Relaxed point defects in Ba5Sn2O9 (C2)

Each is one defect in a periodic cell, named by the atoms that it adds and removes. Nearby atoms may have rearranged, and its site needn't be the most stable one. Unless it was free, the lattice is the bulk crystal's, which may come from another functional.

One interstitial O atom (Ba20O37Sn8), relaxed in r2SCAN with the lattice free:
65
Lattice="6.9816 -2.0765 0.0189 0.0007 8.3082 -0.0011 3.7623 2.0748 19.0188" pbc="T T T"
Ba 5.12 0.008 0.59
Ba 5.12 4.163 0.588
O 2.591 0.007 1.363
O 2.592 4.162 1.375
O 0.615 2.085 1.975
Sn 0.615 4.162 1.985
O 0.617 6.239 1.979
Sn 0.619 8.316 1.981
O 5.616 2.085 2.606
O 5.622 6.24 2.612
Ba 3.069 2.091 3.392
Ba 3.071 6.233 3.399
O 1.239 4.158 3.972
O 1.258 8.323 3.963
Ba 6.349 0.01 4.533
Ba 6.347 4.163 4.53
O 3.81 0.015 5.387
O 3.791 4.143 5.381
O 1.791 6.24 5.925
O 1.769 2.084 5.956
Sn 1.796 4.163 6.013
Sn 1.819 8.316 5.994
O 6.771 2.102 6.524
O 6.793 6.215 6.506
Ba 4.232 2.105 7.216
Ba 4.279 6.24 7.246
O 2.378 4.207 8.024
O 2.396 8.307 8.013
Ba 7.48 4.194 8.447
Ba 7.371 -0.078 8.504
O 5.378 1.511 9.516
O 5.369 2.999 9.519
O 5.381 6.613 9.508
Ba 3.392 8.232 10.534
Ba 3.243 4.181 10.571
O 8.364 0.035 11.006
O 8.353 4.165 11.014
Ba 6.494 2.1 11.83
Ba 6.484 6.237 11.767
O 3.968 2.092 12.507
O 3.958 6.212 12.515
Sn 8.943 -0.003 13.014
Sn 8.933 4.166 13.035
O 8.949 2.083 13.098
O 8.982 6.234 13.078
O 6.945 8.298 13.631
O 6.944 4.16 13.657
Ba 4.394 4.162 14.495
Ba 4.4 8.311 14.498
O 9.497 0.002 15.056
O 9.498 4.164 15.063
Ba 7.678 2.079 15.64
Ba 7.673 6.239 15.626
O 5.127 2.078 16.417
O 5.126 6.239 16.42
Sn 10.129 0.004 17.043
O 10.131 2.082 17.05
Sn 10.129 4.161 17.047
O 10.128 6.237 17.051
O 8.155 4.157 17.662
O 8.154 8.315 17.655
Ba 5.626 4.159 18.438
Ba 5.626 8.314 18.44
O 3.761 2.081 19.013
O 3.765 6.238 19.015
